Relaxed structures: FeSi

In FeSi, one Fe atom in 16 was replaced by Ga, As or Au. All runs used one cell of 32 atoms, in which the atoms and the lattice relaxed.

Ga substituting for Fe in FeSi (Pm-3m), 1 in 16, relaxed in r2SCAN:
{"group": "Fm-3m", "cell": {"a": 10.995}, "sites": [["Fe", "4b", 0, 0, 0.5], ["Fe", "8c", 0.25, 0.25, 0.25], ["Fe", "24d", 0, 0.25, 0.25], ["Fe", "24e", 0, 0, 0.249], ["Ga", "4a", 0, 0, 0], ["Si", "32f", 0.1238, 0.1238, 0.3762], ["Si", "32f", 0.1298, 0.1298, 0.1298]]}

Ga substituting for Fe in FeSi (Pm-3m), 1 in 16, relaxed in PBEsol:
{"group": "Fm-3m", "cell": {"a": 11.013}, "sites": [["Fe", "4b", 0, 0, 0.5], ["Fe", "8c", 0.25, 0.25, 0.25], ["Fe", "24d", 0, 0.25, 0.25], ["Fe", "24e", 0, 0, 0.2487], ["Ga", "4a", 0, 0, 0], ["Si", "32f", 0.1239, 0.1239, 0.3761], ["Si", "32f", 0.1299, 0.1299, 0.1299]]}

As substituting for Fe in FeSi (Pm-3m), 1 in 16, relaxed in r2SCAN:
{"group": "Fm-3m", "cell": {"a": 11.035}, "sites": [["As", "4a", 0, 0, 0], ["Fe", "4b", 0, 0, 0.5], ["Fe", "8c", 0.25, 0.25, 0.25], ["Fe", "24d", 0, 0.25, 0.25], ["Fe", "24e", 0, 0, 0.2518], ["Si", "32f", 0.1234, 0.1234, 0.3766], ["Si", "32f", 0.131, 0.131, 0.131]]}

As substituting for Fe in FeSi (Pm-3m), 1 in 16, relaxed in PBEsol:
{"group": "Fm-3m", "cell": {"a": 11.054}, "sites": [["As", "4a", 0, 0, 0], ["Fe", "4b", 0, 0, 0.5], ["Fe", "8c", 0.25, 0.25, 0.25], ["Fe", "24d", 0, 0.25, 0.25], ["Fe", "24e", 0, 0, 0.2512], ["Si", "32f", 0.1235, 0.1235, 0.3765], ["Si", "32f", 0.1312, 0.1312, 0.1312]]}

Au substituting for Fe in FeSi (Pm-3m), 1 in 16, spin-polarized, relaxed in r2SCAN (doubtful):
{"group": "Fm-3m", "cell": {"a": 11.068}, "sites": [["Au", "4a", 0, 0, 0], ["Fe", "4b", 0, 0, 0.5], ["Fe", "8c", 0.25, 0.25, 0.25], ["Fe", "24d", 0, 0.25, 0.25], ["Fe", "24e", 0, 0, 0.2486], ["Si", "32f", 0.1231, 0.1231, 0.3769], ["Si", "32f", 0.1323, 0.1323, 0.1323]]}

Au substituting for Fe in FeSi (Pm-3m), 1 in 16, spin-polarized, relaxed in PBEsol:
{"group": "Fm-3m", "cell": {"a": 11.061}, "sites": [["Au", "4a", 0, 0, 0], ["Fe", "4b", 0, 0, 0.5], ["Fe", "8c", 0.25, 0.25, 0.25], ["Fe", "24d", 0, 0.25, 0.25], ["Fe", "24e", 0, 0, 0.2506], ["Si", "32f", 0.1232, 0.1232, 0.3768], ["Si", "32f", 0.1317, 0.1317, 0.1317]]}
